Relaxed structures from a DFT study of the etch step (*Ge)(*GeH)(*Si)Si(OH) + H2O(g) → (*Ge)(*Si)Si(OH)2 + *GeH2 (H2O breaking the Si-Ge dimer bond) on Si0.5Ge0.5(100), with OH on each dimer's Si and H on its Ge, on alternate sides of the row

They can include metastable forms, forms that only their symmetry keeps from distorting, and reference structures, such as a clean host or a free molecule. Many lattices were held, and may come from another functional. Learned potentials proposed many of the starting structures, and made any amorphous part.

A slab (28 Ge, 26 H, 5 O and 28 Si atoms), relaxed in r2SCAN+rVV10 with the first 32 atoms held:
87
Lattice="11.0667 0 0 0 11.0667 0 0 0 25" pbc="T T F"
H 3.598 0.842 6.015
H 9.121 0.841 6.006
H 4.704 1.916 6.021
H 10.257 1.954 6.036
H 0.807 3.582 6.037
H 6.372 3.599 6.017
H 1.93 4.685 6.029
H 7.483 4.721 6.046
H 9.133 6.326 6.044
H 3.584 6.371 6
H 4.724 7.488 6.036
H 10.237 7.505 6.044
H 0.831 9.102 6.049
H 6.342 9.119 6.042
H 1.928 10.234 6.017
H 7.467 10.225 6.018
Ge 2.767 0 6.959
Ge 8.3 0 6.959
Si 0 2.767 6.959
Ge 5.533 2.767 6.959
Ge 2.767 5.533 6.959
Si 8.3 5.533 6.959
Si 0 8.3 6.959
Si 5.533 8.3 6.959
Si 1.383 1.383 8.343
Ge 6.917 1.383 8.343
Si 4.15 4.15 8.343
Ge 9.683 4.15 8.343
Si 1.383 6.917 8.343
Si 6.917 6.917 8.343
Ge 4.15 9.683 8.343
Ge 9.683 9.683 8.343
Si 2.741 2.802 9.674
Si 0.038 5.521 9.707
Ge 5.531 5.534 9.731
Ge 2.753 8.278 9.747
Si 8.264 8.281 9.689
Si 5.542 11.064 9.72
Ge 0 0.043 9.765
Ge 8.334 2.739 9.796
Ge 4.141 1.413 11.038
Ge 9.643 6.877 11.04
Si 1.376 4.134 11.094
Si 6.933 4.163 11.074
Si 1.397 9.701 11.068
Ge 6.904 9.66 11.128
Si 9.719 1.396 11.235
Ge 4.159 6.919 11.231
Si 8.233 5.51 12.433
Ge 11.047 8.325 12.387
Si 2.767 11.063 12.37
Si 0.071 2.78 12.535
Ge 5.566 2.824 12.457
Ge 2.709 5.48 12.601
Si 5.548 8.327 12.616
Ge 8.326 11.024 12.602
Si 1.445 1.301 13.817
Si 4.08 9.763 13.828
Ge 6.844 1.373 13.949
Ge 9.685 4.216 13.853
Si 6.959 6.88 13.868
Ge 1.291 6.976 13.939
Si 9.76 9.617 13.928
Ge 4.188 4.115 13.997
Si 4.984 0.416 15.135
Ge 8.799 7.785 15.144
Ge 2.246 8.894 15.105
Si 0.491 10.605 15.07
Ge 3.251 2.17 15.156
Ge 8.507 2.593 15.235
Si 10.537 6.032 15.165
Si 5.489 5.673 15.277
H 9.551 1.566 15.69
O 4.347 6.705 15.864
H 6.996 4.502 16.523
H 4.639 7.356 16.512
H 2.811 2.472 16.613
H 7.999 3.176 16.574
O 6.216 5.064 16.616
H 8.379 8.153 16.585
H 2.583 8.632 16.593
O 5.323 10.887 16.65
O 0.077 10.982 16.638
O 10.877 5.468 16.686
H 0.688 0.488 17.112
H 5.756 0.418 17.266
H 0.31 6.053 17.264
